Relaxed structures: Cr5Ge3C

In Cr5Ge3C, one Cr atom in 20 (8-fold site) was replaced by Mn, Co or Mo. All runs used one cell of 36 atoms, in which the atoms and the lattice relaxed.

Cr5Ge3C (P63/mcm), spin-polarized, relaxed in r2SCAN (doubtful):
{"group": "P6_3/mcm", "cell": {"a": 7.142, "c": 5.024}, "sites": [["C", "2b", 0, 0, 0], ["Cr", "4d", "1/3", "2/3", 0], ["Cr", "6g", 0, 0.2269, 0.75], ["Ge", "6g", 0, 0.4067, 0.25]]}

Cr5Ge3C (P63/mcm), spin-polarized, relaxed in HSE06 (doubtful):
{"group": "P6_3/mcm", "cell": {"a": 7.181, "c": 5.098}, "sites": [["C", "2b", 0, 0, 0], ["Cr", "4d", "1/3", "2/3", 0], ["Cr", "6g", 0, 0.2252, 0.75], ["Ge", "6g", 0, 0.4088, 0.25]]}

Cr5Ge3C (P63/mcm), spin-polarized, relaxed in HISS (doubtful):
{"group": "P6_3/mcm", "cell": {"a": 7.459, "c": 5.502}, "sites": [["C", "2b", 0, 0, 0], ["Cr", "4d", "1/3", "2/3", 0], ["Cr", "6g", 0, 0.2137, 0.25], ["Ge", "6g", 0, 0.4229, 0.75]]}

Mn substituting for Cr (8-fold site) in Cr5Ge3C (P63/mcm), 1 in 20, spin-polarized, relaxed in PBEsol:
{"group": "P312", "cell": {"a": 6.992, "c": 9.843}, "sites": [["C", "1a", 0, 0, 0], ["C", "1b", 0, 0, 0.5], ["C", "2g", 0, 0, 0.2502], ["Cr", "1d", "1/3", "2/3", 0.5], ["Cr", "1e", "2/3", "1/3", 0], ["Cr", "1f", "2/3", "1/3", 0.5], ["Cr", "2h", "1/3", "2/3", 0.2534], ["Cr", "2i", "2/3", "1/3", 0.2498], ["Cr", "6l", 0.2223, 0, 0.6249], ["Cr", "6l", 0.2231, 0.0012, 0.1251], ["Ge", "6l", 0.0024, 0.407, 0.8749], ["Ge", "6l", 0.4051, 0.0008, 0.3755], ["Mn", "1c", "1/3", "2/3", 0]]}

Mn substituting for Cr (8-fold site) in Cr5Ge3C (P63/mcm), 1 in 20, spin-polarized, relaxed in r2SCAN (doubtful):
{"group": "P312", "cell": {"a": 7.25, "c": 10.319}, "sites": [["C", "1a", 0, 0, 0], ["C", "1b", 0, 0, 0.5], ["C", "2g", 0, 0, 0.2492], ["Cr", "1d", "1/3", "2/3", 0.5], ["Cr", "1e", "2/3", "1/3", 0], ["Cr", "1f", "2/3", "1/3", 0.5], ["Cr", "2h", "1/3", "2/3", 0.2541], ["Cr", "2i", "2/3", "1/3", 0.2495], ["Cr", "6l", 0.0012, 0.2197, 0.6257], ["Cr", "6l", 0.0022, 0.2219, 0.1239], ["Ge", "6l", 0.0012, 0.4073, 0.878], ["Ge", "6l", 0.4061, 0.0023, 0.375], ["Mn", "1c", "1/3", "2/3", 0]]}

Co substituting for Cr (8-fold site) in Cr5Ge3C (P63/mcm), 1 in 20, spin-polarized, relaxed in PBEsol:
{"group": "P312", "cell": {"a": 6.981, "c": 9.859}, "sites": [["C", "1a", 0, 0, 0], ["C", "1b", 0, 0, 0.5], ["C", "2g", 0, 0, 0.2497], ["Co", "1c", "1/3", "2/3", 0], ["Cr", "1d", "1/3", "2/3", 0.5], ["Cr", "1e", "2/3", "1/3", 0], ["Cr", "1f", "2/3", "1/3", 0.5], ["Cr", "2h", "1/3", "2/3", 0.2547], ["Cr", "2i", "2/3", "1/3", 0.2492], ["Cr", "6l", 0.0008, 0.2232, 0.6249], ["Cr", "6l", 0.2228, 0.0016, 0.1257], ["Ge", "6l", 0.0049, 0.4086, 0.8764], ["Ge", "6l", 0.4055, 0.0015, 0.3756]]}

Co substituting for Cr (8-fold site) in Cr5Ge3C (P63/mcm), 1 in 20, spin-polarized, relaxed in r2SCAN (doubtful):
{"group": "P312", "cell": {"a": 7.229, "c": 10.277}, "sites": [["C", "1a", 0, 0, 0], ["C", "1b", 0, 0, 0.5], ["C", "2g", 0, 0, 0.2496], ["Co", "1c", "1/3", "2/3", 0], ["Cr", "1d", "1/3", "2/3", 0.5], ["Cr", "1e", "2/3", "1/3", 0], ["Cr", "1f", "2/3", "1/3", 0.5], ["Cr", "2h", "1/3", "2/3", 0.2474], ["Cr", "2i", "2/3", "1/3", 0.249], ["Cr", "6l", 0.0005, 0.2206, 0.1248], ["Cr", "6l", 0.001, 0.2213, 0.6256], ["Ge", "6l", 0.0008, 0.407, 0.879], ["Ge", "6l", 0.4052, 0.0002, 0.3766]]}

Mo substituting for Cr (8-fold site) in Cr5Ge3C (P63/mcm), 1 in 20, spin-polarized, relaxed in PBEsol:
{"group": "P312", "cell": {"a": 7.027, "c": 9.884}, "sites": [["C", "1a", 0, 0, 0], ["C", "1b", 0, 0, 0.5], ["C", "2g", 0, 0, 0.2507], ["Cr", "1d", "1/3", "2/3", 0.5], ["Cr", "1e", "2/3", "1/3", 0], ["Cr", "1f", "2/3", "1/3", 0.5], ["Cr", "2h", "1/3", "2/3", 0.2545], ["Cr", "2i", "2/3", "1/3", 0.2529], ["Cr", "6l", 0.0003, 0.2218, 0.6245], ["Cr", "6l", 0.0019, 0.2223, 0.1258], ["Ge", "6l", 0.4044, 0.0004, 0.3764], ["Ge", "6l", 0.4065, 0.0064, 0.8699], ["Mo", "1c", "1/3", "2/3", 0]]}

Mo substituting for Cr (8-fold site) in Cr5Ge3C (P63/mcm), 1 in 20, spin-polarized, relaxed in r2SCAN (doubtful):
{"group": "P312", "cell": {"a": 7.278, "c": 10.362}, "sites": [["C", "1a", 0, 0, 0], ["C", "1b", 0, 0, 0.5], ["C", "2g", 0, 0, 0.2499], ["Cr", "1d", "1/3", "2/3", 0.5], ["Cr", "1e", "2/3", "1/3", 0], ["Cr", "1f", "2/3", "1/3", 0.5], ["Cr", "2h", "1/3", "2/3", 0.2564], ["Cr", "2i", "2/3", "1/3", 0.2526], ["Cr", "6l", 0.0024, 0.2219, 0.1247], ["Cr", "6l", 0.2183, 0.0006, 0.6255], ["Ge", "6l", 0.4047, 0.0011, 0.3763], ["Ge", "6l", 0.4062, 0.0043, 0.8745], ["Mo", "1c", "1/3", "2/3", 0]]}
